Relaxed structures from a DFT study of As on Si's site next to C on Si's site in Si (Fd-3m)

They can include metastable forms, forms that only their symmetry keeps from distorting, and reference structures, such as a clean host or a free molecule. Many lattices were held, and may come from another functional. Learned potentials proposed many of the starting structures, and made any amorphous part.

A supercell with the defect (1 As, 1 C and 62 Si atoms, charge -1), relaxed in r2SCAN:
64
Lattice="10.8884 0 0 0 0 10.8885 0 -10.8885 0" pbc="T T T"
Si 6.146 -4.685 0.577
Si 8.738 -2.055 0.582
Si 0.648 -10.201 0.693
Si 6.061 -10.147 0.73
Si 3.385 -7.454 0.697
Si 8.838 -7.485 0.661
Si 0.688 -4.738 0.661
Si 3.387 -1.979 0.695
Si 7.475 -6.094 1.99
Si 4.777 -3.376 1.998
Si 10.169 -3.384 1.987
Si 7.455 -0.669 2.012
Si 4.73 -8.807 2.082
Si 10.183 -8.835 2.05
Si 2.029 -6.088 2.052
Si 2.02 -0.659 2.062
Si 3.39 -10.202 3.434
Si 8.83 -10.223 3.402
Si 0.68 -7.484 3.403
Si 6.132 -7.485 3.418
Si 8.858 -4.775 3.37
Si 3.422 -4.74 3.393
Si 0.678 -2.055 3.407
Si 6.126 -2.045 3.399
Si 7.51 -3.419 4.736
Si 7.466 -8.909 4.81
Si 2.032 -8.838 4.787
Si 4.779 -6.113 4.756
Si 10.209 -6.132 4.762
Si 2.098 -3.387 4.802
Si 4.757 -0.691 4.777
Si 10.208 -0.69 4.765
Si 0.684 -10.225 6.143
Si 3.423 -7.489 6.132
Si 8.85 -7.524 6.123
Si 0.714 -4.775 6.114
Si 6.15 -4.765 6.114
Si 8.852 -2.059 6.121
Si 6.122 -10.331 6.228
Si 3.503 -2.057 6.233
Si 4.766 -8.873 7.505
Si 10.164 -8.909 7.506
Si 2.094 -6.097 7.493
Si 7.507 -6.138 7.465
Si 10.237 -3.419 7.462
Si 2.073 -0.672 7.517
Si 5.082 -3.305 7.596
Si 7.36 -1.005 7.611
C 6.503 -2.47 8.468
Si 8.744 -10.33 8.848
Si 0.665 -7.483 8.84
Si 6.13 -7.489 8.843
Si 8.857 -4.763 8.821
Si 3.505 -4.687 8.824
Si 0.685 -2.045 8.846
Si 3.354 -10.148 8.911
Si 7.375 -3.303 9.89
As 4.824 -0.674 10.15
Si 7.468 -8.872 10.207
Si 2.001 -8.808 10.241
Si 4.765 -6.118 10.206
Si 10.215 -6.111 10.192
Si 2.085 -3.377 10.194
Si 10.195 -0.69 10.214

A supercell with the defect (1 As, 1 C and 62 Si atoms, charge -1), relaxed in HSE06:
64
Lattice="10.8884 0 0 0 0 10.8885 0 -10.8885 0" pbc="T T T"
Si 6.146 -4.684 0.576
Si 8.738 -2.055 0.579
Si 0.647 -10.201 0.693
Si 6.058 -10.147 0.73
Si 3.385 -7.453 0.697
Si 8.838 -7.485 0.661
Si 0.688 -4.738 0.66
Si 3.388 -1.975 0.694
Si 7.475 -6.094 1.989
Si 4.777 -3.375 1.997
Si 10.168 -3.383 1.986
Si 7.455 -0.669 2.011
Si 4.728 -8.806 2.083
Si 10.182 -8.835 2.051
Si 2.029 -6.087 2.052
Si 2.019 -0.659 2.062
Si 3.389 -10.202 3.434
Si 8.83 -10.224 3.402
Si 0.68 -7.484 3.403
Si 6.133 -7.485 3.418
Si 8.857 -4.775 3.37
Si 3.423 -4.74 3.393
Si 0.677 -2.055 3.407
Si 6.126 -2.045 3.399
Si 7.51 -3.419 4.737
Si 7.465 -8.91 4.81
Si 2.032 -8.837 4.788
Si 4.779 -6.114 4.755
Si 10.209 -6.132 4.762
Si 2.099 -3.386 4.802
Si 4.758 -0.69 4.776
Si 10.208 -0.691 4.766
Si 0.683 -10.226 6.144
Si 3.423 -7.489 6.132
Si 8.85 -7.524 6.123
Si 0.714 -4.776 6.114
Si 6.15 -4.767 6.114
Si 8.85 -2.059 6.123
Si 6.123 -10.333 6.229
Si 3.505 -2.057 6.233
Si 4.766 -8.873 7.506
Si 10.163 -8.909 7.507
Si 2.095 -6.096 7.494
Si 7.508 -6.137 7.465
Si 10.236 -3.419 7.461
Si 2.074 -0.672 7.518
Si 5.086 -3.305 7.596
Si 7.358 -1.01 7.614
C 6.503 -2.471 8.468
Si 8.743 -10.332 8.848
Si 0.665 -7.483 8.839
Si 6.13 -7.488 8.843
Si 8.857 -4.764 8.822
Si 3.507 -4.686 8.823
Si 0.684 -2.045 8.846
Si 3.355 -10.148 8.914
Si 7.374 -3.302 9.886
As 4.826 -0.672 10.148
Si 7.467 -8.872 10.207
Si 2 -8.807 10.242
Si 4.765 -6.118 10.206
Si 10.215 -6.111 10.192
Si 2.086 -3.375 10.194
Si 10.195 -0.69 10.214

A supercell with the defect (1 As, 1 C and 62 Si atoms, charge -1), relaxed in PBEsol:
64
Lattice="10.8884 0 0 0 0 10.8885 0 -10.8885 0" pbc="T T T"
Si 6.149 -4.691 0.581
Si 8.729 -2.055 0.587
Si 0.647 -10.203 0.694
Si 6.06 -10.144 0.729
Si 3.382 -7.453 0.701
Si 8.844 -7.482 0.658
Si 0.69 -4.733 0.66
Si 3.41 -1.973 0.672
Si 7.477 -6.098 1.99
Si 4.779 -3.375 1.993
Si 10.166 -3.383 1.986
Si 2.032 -0.662 2.049
Si 7.451 -0.661 2.015
Si 4.727 -8.808 2.085
Si 10.183 -8.834 2.05
Si 2.026 -6.083 2.055
Si 3.39 -10.205 3.435
Si 8.829 -10.22 3.402
Si 0.681 -7.485 3.403
Si 6.134 -7.488 3.419
Si 8.859 -4.777 3.37
Si 3.422 -4.735 3.391
Si 0.683 -2.059 3.401
Si 6.126 -2.047 3.398
Si 7.511 -3.418 4.736
Si 7.463 -8.913 4.815
Si 2.033 -8.838 4.787
Si 4.781 -6.107 4.753
Si 10.208 -6.135 4.763
Si 2.097 -3.387 4.804
Si 4.754 -0.697 4.779
Si 10.211 -0.687 4.762
Si 0.684 -10.223 6.144
Si 3.425 -7.487 6.128
Si 8.848 -7.524 6.125
Si 0.712 -4.778 6.112
Si 6.15 -4.759 6.117
Si 8.847 -2.056 6.125
Si 6.119 -10.335 6.231
Si 3.496 -2.06 6.241
Si 4.763 -8.872 7.502
Si 10.16 -8.912 7.509
Si 2.093 -6.1 7.492
Si 7.505 -6.134 7.468
Si 10.236 -3.417 7.46
Si 2.07 -0.666 7.521
Si 5.071 -3.307 7.6
Si 7.35 -0.999 7.621
C 6.472 -2.453 8.498
Si 0.666 -7.487 8.839
Si 6.131 -7.492 8.842
Si 8.853 -4.756 8.821
Si 3.503 -4.693 8.82
Si 0.685 -2.048 8.847
Si 8.741 -10.333 8.851
Si 3.355 -10.147 8.912
Si 7.37 -3.304 9.902
As 4.879 -0.692 10.096
Si 7.472 -8.872 10.209
Si 2 -8.81 10.245
Si 4.765 -6.123 10.206
Si 10.218 -6.104 10.189
Si 2.091 -3.377 10.191
Si 10.194 -0.695 10.217

A supercell with the defect (1 As, 1 C and 62 Si atoms, charge -1), relaxed in RPBE:
64
Lattice="10.8884 0 0 0 0 10.8885 0 -10.8885 0" pbc="T T T"
Si 6.148 -4.688 0.581
Si 8.734 -2.057 0.587
Si 0.647 -10.202 0.693
Si 6.064 -10.145 0.733
Si 3.384 -7.454 0.699
Si 8.842 -7.483 0.658
Si 0.69 -4.735 0.661
Si 3.399 -1.977 0.683
Si 7.475 -6.096 1.99
Si 4.778 -3.376 1.997
Si 10.168 -3.383 1.987
Si 7.455 -0.665 2.016
Si 4.728 -8.808 2.084
Si 10.182 -8.834 2.05
Si 2.027 -6.086 2.054
Si 2.026 -0.661 2.054
Si 3.39 -10.204 3.434
Si 8.831 -10.222 3.403
Si 0.68 -7.485 3.403
Si 6.134 -7.486 3.418
Si 8.858 -4.775 3.37
Si 3.423 -4.737 3.392
Si 0.681 -2.058 3.403
Si 6.126 -2.045 3.399
Si 7.51 -3.417 4.737
Si 7.463 -8.911 4.811
Si 2.032 -8.837 4.787
Si 4.78 -6.11 4.754
Si 10.208 -6.133 4.763
Si 2.097 -3.386 4.802
Si 4.755 -0.694 4.779
Si 10.211 -0.688 4.763
Si 0.684 -10.224 6.144
Si 3.425 -7.487 6.129
Si 8.849 -7.524 6.124
Si 0.713 -4.777 6.113
Si 6.15 -4.762 6.115
Si 8.85 -2.056 6.123
Si 6.121 -10.33 6.228
Si 3.496 -2.06 6.237
Si 4.764 -8.872 7.503
Si 10.162 -8.911 7.509
Si 2.093 -6.1 7.492
Si 7.505 -6.136 7.467
Si 10.236 -3.417 7.461
Si 2.07 -0.669 7.519
Si 5.07 -3.309 7.596
Si 7.357 -0.996 7.614
C 6.481 -2.456 8.489
Si 8.743 -10.329 8.849
Si 0.666 -7.485 8.838
Si 6.129 -7.49 8.843
Si 8.855 -4.76 8.822
Si 3.501 -4.691 8.821
Si 0.684 -2.046 8.847
Si 3.354 -10.148 8.91
Si 7.374 -3.306 9.902
As 4.868 -0.695 10.109
Si 7.47 -8.871 10.209
Si 2 -8.809 10.243
Si 4.764 -6.12 10.207
Si 10.218 -6.108 10.191
Si 2.087 -3.377 10.193
Si 10.193 -0.693 10.216
